Relaxed surfaces of Hf15SiO32 (P1)

Miller indices refer to the conventional cell with roughly a = 7.3 Å, b = 7.4 Å, c = 10.2 Å, alpha = 84.1°, beta = 82.8°, gamma = 87.7°. A slab's termination, or an adsorbate's site, needn't be the most stable one. Unless it was free, the lattice is the bulk crystal's, which may come from another functional.

A (101) slab (30 Hf, 64 O and 2 Si atoms), relaxed in r2SCAN with the first 42 atoms held:
96
Lattice="7.4208 0 0 0.7475 11.7689 0 0 0 26.883" pbc="T T F"
O 4.454 2.369 11.165
O 1.2 8.224 11.153
Hf 3.274 9.11 11.536
Hf 6.62 3.239 11.573
Hf 6.689 8.936 11.785
O 4.958 10.162 11.814
O 7.445 10.829 11.819
O 0.878 4.258 11.923
Hf 1.573 6.178 11.944
Hf 4.901 0.319 12.005
Hf 2.664 3.028 11.958
O 3.297 4.951 11.997
Hf 0.91 0.16 12.227
Hf 4.986 6.044 12.239
O 6.565 1.488 12.643
O 7.045 6.813 12.57
O 3.18 7.359 12.726
O 3.064 0.99 12.958
O 5.635 4.199 13.102
O 2.355 10.128 13.067
O 6.388 8.918 13.781
O 2.293 2.973 13.933
O 5.974 11.551 14.011
O 1.515 5.873 14.188
O 0.896 0.485 14.307
O 5.057 6.35 14.343
Hf 7.148 7.205 14.713
Si 2.971 1.509 14.765
O 4.533 2.207 14.925
Hf 3.129 7.078 14.947
Hf 6.443 1.085 14.954
O 1.408 8.312 14.958
O 7.09 3.03 15.066
Hf 5.351 4.238 15.1
O 3.85 9.018 15.063
Hf 2.164 10.29 15.079
Hf 5.558 10.036 15.305
Hf 1.363 4.128 15.367
O 3.823 11.657 15.492
O 3.44 4.926 15.719
O 7.009 5.403 15.844
O 7.632 10.792 15.824
O 5.348 0.741 7.442
O 4.909 3.636 7.749
O 1.985 6.461 7.684
O 0.396 3.897 7.799
O 1.231 9.695 7.978
O 4.809 9.962 8.059
O 6.71 6.872 8.402
Hf 6.82 11.011 8.444
O 0.411 0.379 8.536
O 2.769 1.093 8.523
Hf 6.202 4.775 8.602
Si 2.738 5.45 8.74
Hf 2.845 10.835 8.665
Hf 4.603 1.969 8.77
Hf 1.069 2.355 8.822
O 4.276 6.062 8.756
Hf 1.091 7.857 8.914
Hf 5.069 8.074 8.924
O 2.654 3.827 9.166
O 3.117 8.695 9.471
O 6.556 2.749 9.608
O 6.717 9.126 9.617
O 5.239 0.222 9.961
O 1.866 6.115 10.002
O 2.659 10.963 10.642
O 5.932 5.028 10.674
O 1.231 1.909 10.991
O 5.032 7.766 11.012
O 2.154 2.216 16.187
O 6.199 8.168 16.281
O 6.208 1.216 16.971
O 2.898 7.113 16.957
O 2.22 9.928 17.219
O 5.336 3.981 17.269
O 1.515 4.425 17.415
O 5.577 10.361 17.408
Hf 6.979 5.046 17.954
Hf 3.547 5.291 17.972
Hf 7.666 11.215 17.985
Hf 3.727 10.931 18.066
Hf 1.905 2.373 18.193
Hf 5.991 8.277 18.234
O 3.595 1.089 18.303
O 7.689 6.945 18.295
O 5.309 6.299 18.422
O 1.24 0.416 18.476
Hf 5.365 2.145 18.519
Hf 2.05 8.034 18.5
O 7.265 3.203 18.892
O 7.628 9.347 18.89
O 3.454 3.463 18.961
O 3.972 9.111 19.005
O 6.02 0.516 19.401
O 2.707 6.425 19.384

A (011) slab (30 Hf, 64 O and 2 Si atoms), relaxed in r2SCAN with the first 41 atoms held:
96
Lattice="7.3564 0 0 -0.973 11.9286 0 0 0 27.0481" pbc="T T F"
O 4.121 6.422 11.229
O 0.291 5.906 11.341
O 1.234 0.292 11.442
O 2.997 11.85 11.557
Hf 2.335 5.084 11.747
Hf 5.689 11.018 11.829
O 4.036 4.023 11.983
Hf 5.753 5.22 12.038
O 0.032 9.955 11.982
O 6.479 3.316 12.148
Hf 0.619 7.981 12.109
O 2.312 9.39 12.095
Si 1.53 10.976 12.062
Hf 4.723 2.088 12.198
Hf 0.845 2.19 12.431
Hf 3.997 8.205 12.411
O 6.401 0.88 12.824
O 6.07 7.365 12.776
O 2.849 1.828 12.949
O 2.245 6.916 12.877
O 1.414 4.133 13.297
O 4.751 9.977 13.29
O 1.37 11.248 13.751
O 5.457 5.226 14.043
O 0.591 8.37 14.327
O 4.859 2.429 14.436
O 0.851 1.964 14.55
O 4.119 7.873 14.524
Hf 3.029 1.128 14.831
Hf 6.159 7.031 14.901
Hf 2.199 7.227 15.143
O 3.714 11.916 15.14
Hf 6.388 1.24 15.166
O 2.939 5.311 15.237
O 6.182 11.261 15.176
Hf 1.259 4.044 15.3
O 0.491 5.976 15.256
Hf 4.46 9.999 15.296
Hf 0.499 10.168 15.454
Hf 4.565 4.175 15.655
O 2.525 9.373 15.861
O 0.996 7.388 7.675
O 5.158 1.35 7.811
O 0.309 4.31 8.142
O 3.564 10.316 8.205
O 3.886 4.051 8.265
O -0.379 10.1 8.27
Hf 1.727 8.984 8.588
O 2.572 1.255 8.71
Hf 5.816 2.967 8.668
O 5.807 7.237 8.689
O 3.444 7.886 8.811
Hf 1.91 3.277 8.891
Hf 5.142 9.232 8.889
O 0.227 1.927 9.005
Hf 4.171 5.964 9.149
Hf 0.223 6.208 9.075
Hf 0.976 0 9.233
Hf 4.291 0.215 9.245
O 2.213 5.401 9.656
O 5.791 4.904 9.839
O 1.61 10.793 9.772
O 5.385 11.477 9.882
O 0.892 8.033 10.126
O 4.946 2.024 10.226
O 1.705 3.226 10.865
O 4.987 9.166 10.871
O 2.853 2.791 16.058
O 6.696 3.494 16.108
O 6.122 8.842 16.073
O 2.085 0.087 16.337
O 5.247 6.028 16.505
O 6.268 1.227 17.136
O 1.956 7.232 17.141
O 4.45 10.403 17.426
O 0.634 9.884 17.543
O 1.621 4.223 17.609
O 4.29 3.872 17.74
Si 2.819 2.937 17.799
Hf 2.63 9.086 18.127
O 3.605 1.463 18.204
Hf 6.949 3.062 18.215
Hf 6.086 9.244 18.167
Hf 0.914 11.917 18.334
O 1.387 2.041 18.439
O 4.379 8.076 18.422
Hf 5.018 6.061 18.512
Hf 5.357 0.315 18.647
O 6.719 7.403 18.726
Hf 1.339 6.298 18.793
O 6.741 4.904 18.995
O 6.356 11.186 19.036
O 2.55 11.009 19.084
O 3.2 5.764 19.326
O 6.088 1.888 19.566
O 1.792 8.083 19.555

A (01-1) slab (30 Hf, 64 O and 2 Si atoms), relaxed in r2SCAN with the first 40 atoms held:
96
Lattice="7.3564 0 0 -1.5884 13.1133 0 0 0 25.8683" pbc="T T F"
O 0.246 1.935 10.737
O 3.078 8.361 10.757
O 3.866 12.292 10.956
Hf 0.003 0.001 11.343
Hf 1.133 3.694 11.316
Hf 3.955 10.166 11.278
O 0.953 5.699 11.416
Hf 2.827 6.494 11.437
Hf 4.492 3.408 11.524
Hf -0.005 9.993 11.538
Hf 6.305 6.303 11.605
Hf 1.794 12.894 11.647
O 6.312 4.214 12.028
O 1.915 10.779 11.968
O 4.332 1.518 12.143
O -0.244 8.105 12.169
O 2.963 4.463 12.438
O 5.744 11.117 12.382
O 4.583 6.912 12.593
O 1.696 0.439 12.682
O 6.773 0.717 13.187
O 2.14 7.283 13.217
O 0.969 3.136 13.305
O 3.898 9.643 13.36
O 2.547 12.59 13.601
O -0.482 6.063 13.718
O 0.321 9.956 13.801
O 4.791 3.213 13.972
Si 0.915 0.949 14.184
Hf 5.074 1.184 14.154
Hf 6.719 4.126 14.238
Hf 0.439 7.827 14.158
Hf 2.257 10.684 14.228
Hf 3.857 7.591 14.375
Hf 5.652 10.585 14.436
Hf 2.669 3.827 14.47
O 5.752 8.462 14.819
O 2.381 1.694 14.865
O 3.561 5.681 14.985
O -0.834 12.533 14.953
O -0.616 5.616 7.482
O 0.854 8.554 7.474
O 1.866 12.198 7.515
O 3.904 4.295 7.748
O 5.292 1.386 7.774
O -0.823 10.982 7.898
O 1.627 1.589 8.054
O 4.44 7.83 8.101
Hf 4.917 5.904 8.39
Hf 3.627 2.5 8.501
Hf -0.789 9.128 8.466
Hf 0.208 12.626 8.473
Hf 2.404 8.608 8.712
Hf 3.418 12.496 8.718
Hf 6.987 2.136 8.782
Si 0.427 5.751 8.751
O 1.901 6.47 8.975
O 7.034 0.083 9.122
O 3.306 10.466 9.14
O 0.45 4.161 9.266
O 3.542 0.434 9.649
O -0.678 6.729 9.583
O 5.304 2.919 9.715
O 0.769 9.357 9.783
O 2.804 3.106 10.279
O 5.656 9.581 10.325
O 4.496 5.578 10.395
O 0.07 12.097 10.52
O 7.017 1.893 15.189
O 2.2 8.712 15.252
O 1.04 4.567 15.407
O 3.975 11.187 15.358
O 5.911 4.661 16.027
O 1.478 11.364 15.952
O 4.794 0.81 16.099
O 0.318 7.233 16.123
O 3.338 3.607 16.545
O -1.078 10.317 16.502
O 4.155 7.573 16.588
Hf 4.196 5.487 16.928
Hf 6.181 8.26 17.025
Hf -0.187 12.153 16.957
Hf 3.331 1.658 17.222
Hf 0.244 5.171 17.222
Hf 3.218 11.68 17.217
O 1.304 1.067 17.331
Hf 6.636 1.637 17.301
Hf 2.07 8.196 17.284
O 5.059 12.634 17.633
O 2.217 6.12 17.697
O 5.926 6.289 17.929
O 3.1 9.838 17.877
O 0.086 3.4 17.952
O 1.616 12.702 17.992
O 0.38 8.68 18.195
O 4.911 2.022 18.32

A (10-1) slab (30 Hf, 64 O and 2 Si atoms), relaxed in r2SCAN with the first 40 atoms held:
96
Lattice="7.4208 0 0 1.3576 13.2253 0 0 0 25.6405" pbc="T T F"
O 4.582 2.641 10.827
O 1.608 9.235 10.773
O 2.387 5.355 10.954
O 6.885 12.061 11.004
Hf 1.417 11.197 11.248
Hf 5.567 0.889 11.26
Hf 2.527 7.462 11.262
Hf 4.298 4.551 11.415
Hf 5.941 7.644 11.505
Hf 1.612 1.188 11.581
Hf 7.732 4.771 11.602
Hf 4.811 11.332 11.56
O 3.401 0.229 11.96
O 7.874 6.821 11.984
O 5.64 9.535 12.146
O 1.24 3.047 12.251
O 1.517 13.174 12.348
O 4.298 6.545 12.379
O 3.103 10.784 12.452
O 6.037 4.141 12.551
O 8.081 10.464 13.09
O 5.512 1.357 13.258
O 3.48 3.751 13.289
O 2.432 8.045 13.297
O 1.126 4.94 13.641
O 5.501 11.647 13.565
O 2.011 1.502 13.83
O 6.298 7.726 13.767
Si 1.918 3.38 13.901
Hf 6.401 9.885 14.065
Hf 3.849 0.386 14.17
Hf 0.825 6.933 14.174
Hf 2.382 10.067 14.258
Hf 7.279 0.547 14.39
Hf 5.39 3.427 14.364
Hf 4.239 7.171 14.394
O 7.265 2.625 14.731
O 4.309 9.266 14.761
O 2.184 11.991 14.848
O 5.107 5.37 14.903
O 7.854 5.523 7.545
O 6.727 9.78 7.709
O 2.257 3.149 7.789
O 5.227 6.801 7.843
O 4.581 12.173 7.819
O 0.835 0.034 8.015
O 6.019 3.032 8.081
O 2.821 10.251 8.118
Hf 6.161 5.114 8.474
Si 3.108 11.905 8.462
Hf 0.641 1.991 8.567
Hf 5.209 8.644 8.575
Hf 1.982 5.162 8.718
Hf 4.035 2.451 8.813
Hf 1.074 9.167 8.764
Hf 6.337 11.768 8.763
O 1.966 7.236 9.103
O 4.931 0.61 9.17
O 4.031 4.52 9.16
O 8.234 11.121 9.257
O 0.511 4.111 9.65
O 6.79 8.198 9.716
O 5.211 10.509 9.734
O 2.311 1.707 9.762
O 3.11 12.056 10.179
O 4.247 8.03 10.315
O 7.273 1.528 10.375
O 5.994 5.6 10.507
O 8.174 8.984 15.152
O 4.14 2.142 15.288
O 2.542 6.547 15.316
O 6.981 13.067 15.296
O 2.025 3.571 15.601
O 7.476 6.394 15.942
O 4.468 12.917 15.923
O 6.27 10.454 16.045
O 0.488 0.782 16.454
O 4.841 7.412 16.495
O 2.701 10.097 16.526
O 5.812 3.546 16.596
Hf 0.5 2.856 16.779
Hf 5.798 5.594 16.838
Hf 2.756 12.166 16.838
Hf 4.774 9.465 16.965
Hf 1.87 5.992 17.146
Hf 6.201 12.521 17.113
Hf 3.767 2.78 17.16
Hf 8.036 9.467 17.193
O 3.739 4.943 17.531
O 8.161 11.54 17.592
O 7.726 4.779 17.749
O 1.649 7.798 17.837
O 4.687 1.105 17.857
O 4.512 11.403 17.87
O 2.021 2.467 17.98
O 6.349 9.014 18.117

A (110) slab (30 Hf, 64 O and 2 Si atoms), relaxed in r2SCAN with the first 40 atoms held:
96
Lattice="10.1878 0 0 0.1581 10.229 0 0 0 25.2663" pbc="T T F"
O 0.02 0.679 10.725
O 5.213 5.715 10.726
O 5.16 0.589 10.754
O 10.214 5.693 10.781
Si 8.859 4.577 10.999
Hf 3.569 4.541 11.108
Hf 3.674 9.668 11.132
Hf 8.776 9.666 11.125
Hf 1.253 2.069 11.513
Hf 6.56 7.002 11.526
Hf 1.356 7.103 11.549
Hf 6.427 2.022 11.562
O 9.664 3.316 11.844
O 4.736 3.13 11.924
O 4.863 8.218 11.902
O 9.961 8.315 11.991
O 8.053 5.569 12.238
O 7.905 0.797 12.488
O 2.793 0.915 12.491
O 2.926 6.001 12.502
O 2.378 3.509 12.764
O 2.495 8.618 12.791
O 7.607 8.439 12.928
O 7.279 3.214 13.068
O 0.469 1.302 13.324
O 5.731 6.307 13.34
O 5.516 1.142 13.363
O 0.609 6.406 13.403
Hf 3.939 2.378 13.741
Hf 4.071 7.487 13.725
Hf 9.003 2.434 13.766
Hf 9.206 7.564 13.882
Hf 1.845 10.108 14.137
Hf 6.852 4.87 14.172
Hf 1.785 4.953 14.186
Hf 6.953 10.054 14.185
O 0.102 3.813 14.534
O 5.125 3.801 14.543
O 5.323 8.825 14.579
O 0.155 9.038 14.641
O 1.966 3.772 7.627
O 2.044 8.915 7.638
O 7.142 8.912 7.658
O 7.018 3.688 7.762
O 4.665 1.232 7.941
O 4.693 6.342 7.936
O 9.934 6.418 7.945
O 9.841 1.345 8.017
Hf 3.174 2.486 8.544
Hf 8.366 7.638 8.534
Hf 3.217 7.629 8.565
Hf 8.307 2.541 8.682
Hf 0.872 5.021 8.789
Hf 5.906 5.045 8.81
Hf 0.943 10.144 8.821
Hf 6.004 10.136 8.824
O 4.464 3.722 9.328
O 4.511 8.883 9.293
O 9.637 8.911 9.313
O 9.498 3.939 9.396
O 7.467 6.159 9.575
O 2.371 0.989 9.736
O 7.416 1.044 9.737
O 2.397 6.096 9.749
O 2.034 3.483 10.203
O 2.13 8.576 10.241
O 7.276 8.567 10.283
O 7.437 3.601 10.483
O 8.182 1.057 14.976
O 8.326 6.092 14.988
O 3.138 0.968 15.058
O 3.264 6.099 15.056
O 2.965 8.585 15.546
O 2.837 3.439 15.613
O 8.007 3.45 15.665
O 8.285 8.604 15.681
O 0.731 0.53 16.015
O 5.961 0.595 16.024
O 6.011 5.731 16.003
O 0.893 5.775 15.979
Si 9.854 9.527 16.365
Hf 4.541 4.463 16.507
Hf 9.572 4.552 16.487
Hf 4.562 9.644 16.481
Hf 7.356 1.776 16.726
Hf 1.979 1.875 16.728
Hf 2.177 7.05 16.695
Hf 7.278 7.088 16.709
O 0.555 8.36 17.13
O 8.704 0.306 17.303
O 0.464 3.134 17.35
O 5.756 3.08 17.275
O 5.716 8.288 17.338
O 3.249 0.66 17.629
O 3.377 5.773 17.616
O 8.48 5.836 17.625

A (101) slab (30 Hf, 64 O and 2 Si atoms), relaxed in r2SCAN with the first 42 atoms held:
96
Lattice="7.4208 0 0 0.7475 11.7689 0 0 0 26.8341" pbc="T T F"
O 1.515 5.873 11.01
O 0.896 0.485 11.129
O 5.057 6.35 11.165
Hf 7.148 7.205 11.535
Si 2.971 1.509 11.587
O 4.533 2.207 11.747
Hf 6.443 1.085 11.776
Hf 3.129 7.078 11.769
O 1.408 8.312 11.78
O 7.09 3.03 11.888
Hf 5.351 4.238 11.922
O 3.85 9.018 11.885
Hf 2.164 10.29 11.901
Hf 5.558 10.036 12.127
Hf 1.363 4.128 12.189
O 3.823 11.657 12.314
O 3.44 4.926 12.541
O 7.632 10.792 12.646
O 7.009 5.403 12.666
O 2.178 2.244 12.987
O 6.249 8.231 13.053
O 6.159 1.18 13.79
O 2.931 7.119 13.781
O 5.351 3.945 14.117
O 2.265 9.864 14.123
O 1.505 4.407 14.256
O 5.506 10.321 14.268
Hf 3.58 5.293 14.639
Hf 7.672 11.191 14.676
Hf 6.994 5.119 14.888
O 5.263 6.345 14.918
O 7.75 7.012 14.922
O 1.183 0.441 15.026
Hf 1.878 2.361 15.047
O 3.602 1.134 15.1
Hf 5.954 8.27 15.108
Hf 3.717 10.98 15.061
Hf 5.291 2.226 15.342
Hf 1.963 8.112 15.33
O 7.35 2.996 15.673
O 7.617 9.44 15.746
O 3.485 3.542 15.829
O 5.833 4.878 7.497
O 2.548 10.821 7.509
O 5.076 7.838 7.897
O 1.142 1.927 7.968
O 4.491 2.202 8.015
O 1.267 8.102 7.964
Hf 6.562 3.294 8.401
Hf 3.2 9.185 8.352
O 7.342 10.888 8.42
O 3.232 4.993 8.509
Hf 6.683 8.903 8.609
O 4.97 10.227 8.556
Hf 2.661 2.978 8.738
O 0.864 4.323 8.688
Hf 0.884 0.118 8.936
Hf 5 6.017 8.896
Hf 1.554 6.249 8.914
Hf 4.862 0.358 8.953
O 7.02 6.809 9.443
O 6.52 1.484 9.537
O 3.178 7.337 9.612
O 3.048 0.98 9.855
O 5.627 4.181 9.934
O 2.334 10.096 9.913
O 6.442 8.965 10.584
O 2.329 3.032 10.742
O 5.95 11.548 10.859
O 4.121 9.004 16.09
O 2.658 6.279 16.231
O 5.943 0.369 16.272
O 6.681 5.1 16.889
O 3.368 11.035 17.018
O 6.247 7.71 17.078
O 1.827 2.064 17.263
O 5.364 2.563 17.439
O 1.925 8.424 17.354
Hf 7.437 3.381 17.937
Hf 3.424 3.206 17.951
Hf 7.505 8.967 17.974
Si 4.047 9.49 17.959
Hf 5.661 0.472 18.219
Hf 2.469 6.527 18.188
O 5.621 10.136 18.162
O 1.769 4.459 18.272
O 4.113 5.193 18.447
Hf 5.972 6.134 18.435
O 8.051 10.904 18.432
Hf 1.731 0.227 18.527
O 4.089 7.844 18.553
O 3.658 1.292 18.908
O 7.307 1.529 18.911
O 7.844 7.207 19.018
O 3.213 10.258 19.213
O 6.65 4.514 19.342

A (011) slab (30 Hf, 64 O and 2 Si atoms), relaxed in r2SCAN with the first 43 atoms held:
96
Lattice="7.3564 0 0 -0.973 11.9286 0 0 0 26.8327" pbc="T T F"
O 3.811 3.886 11.142
O 3.579 10.371 11.054
O -0.429 9.906 11.168
Hf 1.748 9.07 11.449
Hf 5.851 3.044 11.518
Hf 1.891 3.24 11.761
O 5.874 7.274 11.794
O 3.407 7.929 11.758
Hf 5.107 9.182 11.784
Hf 0.951 0.057 11.918
O 2.631 1.324 11.855
O 0.183 1.989 11.873
Hf 4.153 6.013 11.914
Hf 0.192 6.181 12.071
Hf 4.257 0.188 12.273
O 2.218 5.386 12.479
O 5.794 4.871 12.644
O 1.585 10.798 12.58
O 5.407 11.457 12.708
O 0.861 7.987 12.951
O 4.974 2.003 13.081
O 1.652 3.271 13.751
O 4.947 9.202 13.773
O 4.121 6.422 14.098
O 0.291 5.906 14.21
O 1.234 0.292 14.311
O 2.997 11.85 14.426
Hf 2.335 5.084 14.616
Hf 5.689 11.018 14.698
O 4.036 4.023 14.852
Hf 5.753 5.22 14.907
O 0.032 9.955 14.852
Si 1.53 10.976 14.931
O 6.479 3.316 15.017
Hf 0.619 7.981 14.978
O 2.312 9.39 14.964
Hf 4.723 2.088 15.067
Hf 0.845 2.19 15.3
Hf 3.997 8.205 15.28
O 6.07 7.365 15.645
O 6.401 0.88 15.693
O 2.245 6.916 15.746
O 2.849 1.828 15.818
O 4.567 5.471 7.482
O 0.329 11.343 7.475
O 0.077 2.123 7.928
O 3.837 2.411 7.923
O 0.003 8.204 8.211
Hf 1.966 1.046 8.345
O 2.671 7.972 8.355
O -0.222 5.9 8.47
Hf 5.417 6.945 8.454
O 5.131 11.226 8.52
O 2.794 11.909 8.462
Hf 5.43 1.279 8.646
O 2.014 5.425 8.677
Si 1.261 7.07 8.755
Hf 0.343 3.969 8.877
Hf 3.763 4.273 8.878
Hf 3.401 9.982 8.904
Hf -0.412 10.182 8.905
O 5.769 3.392 9.428
O 5.097 8.841 9.386
O 1.962 2.957 9.561
O 1.543 9.881 9.637
O 1.071 0.191 9.916
O 4.621 5.96 9.952
O 1.061 7.216 10.438
O 5.179 1.201 10.627
O 0.264 4.379 10.944
O 1.391 4.175 16.212
O 4.681 10.027 16.181
O 1.407 11.245 16.605
O 5.475 5.219 16.904
O 0.579 8.344 17.137
O 4.822 2.401 17.233
O 0.91 1.928 17.392
O 4.134 7.855 17.353
Hf 2.992 1.159 17.818
Hf 6.381 1.328 17.926
Hf 6.132 7.054 17.917
Hf 2.191 7.285 17.884
Hf 4.436 9.991 18.146
O 6.126 11.32 18.059
Hf 1.232 4.039 18.175
Hf 0.533 10.262 18.228
O 4.732 0.059 18.332
O 2.908 5.387 18.259
O 0.538 6.041 18.338
Hf 4.691 4.285 18.477
O 2.452 9.196 18.738
O 6.067 8.948 18.837
O 2.881 2.968 18.855
O 6.633 3.224 18.879
O 1.17 11.841 19.14
O 5.341 5.921 19.345

A (-112) slab (45 Hf, 96 O and 3 Si atoms), relaxed in r2SCAN with the first 48 atoms held:
144
Lattice="10.6636 0 0 1.5269 14.4686 0 0 0 24.6814" pbc="T T F"
O 9.742 8.667 11.055
O 3.897 1.688 11.415
O 4.642 8.836 11.376
O 1.227 1.681 11.516
O 6.571 1.735 11.492
O 9.209 1.672 11.472
O 1.926 8.975 11.531
O 7.251 8.984 11.509
O 3.587 4.674 11.556
O 8.932 4.656 11.611
Hf 0.805 7.132 11.633
O 9.77 11.97 11.632
Hf 6.152 7.196 11.668
Hf 6.917 14.443 11.674
Hf 1.533 14.463 11.71
Hf 5.269 3.413 11.812
O 4.257 11.915 11.849
Hf 10.608 3.378 11.854
Hf 6.059 10.629 11.919
Hf 11.525 10.715 11.856
O 6.297 5.146 11.985
O 0.909 5.131 12.128
O 7.006 12.424 12.086
O 1.775 12.473 12.195
O 2.497 6.952 12.937
O 7.797 6.945 12.959
Hf 8.786 8.714 13.024
O 3.268 14.093 13.016
O 8.555 14.221 13.028
Hf 2.695 1.472 13.175
Hf 7.986 1.516 13.244
Hf 3.48 8.768 13.16
Si 3.281 12.334 13.2
Hf 7.926 4.926 13.324
Hf 2.622 4.951 13.317
O 10.453 7.454 13.33
Hf 8.712 12.19 13.31
O 4.415 0.263 13.427
O 5.122 7.321 13.392
O 9.658 0.236 13.467
O 10.32 10.317 13.476
O 2.47 10.664 13.507
O 1.425 3.147 13.588
O 4.085 3.211 13.598
O 6.719 3.185 13.592
O 9.384 3.191 13.626
O 5.089 10.05 13.589
O 7.63 10.444 13.562
O 6.868 8.866 7.592
O 10.191 5.146 7.803
O 4.899 5.166 7.782
O 2.052 5.269 7.926
O 5.564 12.417 7.916
O 10.906 12.398 7.912
O 7.385 5.341 8.041
O 4.432 8.126 8.044
O 8.103 12.377 8.039
O 2.784 12.478 7.962
O 3.795 0.919 8.066
O 9.122 0.941 8.079
O 1.765 8.771 8.144
O 1.064 1.496 8.196
O 6.385 1.503 8.221
Hf 0.888 3.572 8.235
Hf 6.241 3.608 8.228
Hf 6.137 7.058 8.232
Hf 6.859 10.735 8.234
Hf 1.605 10.806 8.256
Hf 0.765 6.901 8.37
O 9.822 8.186 8.352
Hf 6.819 14.109 8.399
Hf 12.151 14.138 8.398
O 2.517 3.303 9.392
O 7.862 3.306 9.396
Hf 3.585 5.109 9.405
O 8.5 10.219 9.382
Hf 8.914 5.113 9.46
O 3.156 10.556 9.518
Hf 9.586 12.238 9.513
Hf 4.24 12.312 9.536
Si 8.902 8.592 9.627
Hf 2.705 1.269 9.651
Hf 8.023 1.274 9.675
O 7.783 7.285 9.713
Hf 3.479 8.517 9.666
O 5.133 3.649 9.791
O 10.46 3.605 9.821
O 2.31 6.834 9.909
O 5.782 10.856 9.872
O 11.165 10.858 9.855
O 10.48 6.364 10.033
O 5.075 6.652 9.97
O 2.972 14.035 9.958
O 8.317 14.016 9.953
O 5.647 13.908 10.087
O 10.984 13.89 10.084
O 4.318 12.4 14.599
O 9.194 5.441 14.929
O 9.877 12.549 14.934
O 3.848 5.418 14.965
O 1.199 5.318 15.083
O 8.992 8.458 15.09
O 1.769 12.567 15.104
O 2.851 1.237 15.172
O 6.549 5.299 15.153
O 3.705 8.465 15.179
O 7.172 12.558 15.171
O 8.068 1.127 15.349
O 5.444 1.635 15.347
Hf 5.23 3.68 15.327
Hf 5.999 10.773 15.307
Hf 11.353 10.789 15.305
Hf 10.622 3.601 15.385
Hf 10.6 7.061 15.448
O 1.091 8.763 15.358
Hf 5.272 7.049 15.541
O 6.354 8.768 15.531
Hf 6.047 14.29 15.455
O 10.788 1.57 15.674
Hf 11.267 14.211 15.674
Si 6.786 1.459 16.307
Hf 3.356 12.381 16.459
Hf 8.098 5.286 16.649
O 6.869 3.043 16.732
Hf 2.68 5.217 16.656
Hf 2.564 8.542 16.732
Hf 7.95 8.598 16.724
Hf 8.814 12.326 16.655
Hf 1.781 1.278 16.764
O 1.593 3.363 16.826
O 2.227 10.593 16.807
O 10.051 10.728 16.756
O 4.814 11.079 16.812
O 6.213 0.025 16.909
O 7.522 10.59 16.907
O 4.716 14.011 16.945
O 4.193 3.944 16.975
O 9.509 3.957 16.973
O 1.381 6.91 17.049
O 3.912 6.932 17.134
O 6.778 6.908 17.106
O 9.293 6.933 17.078
O 2.216 14.074 17.101
O 10.214 13.577 17.233
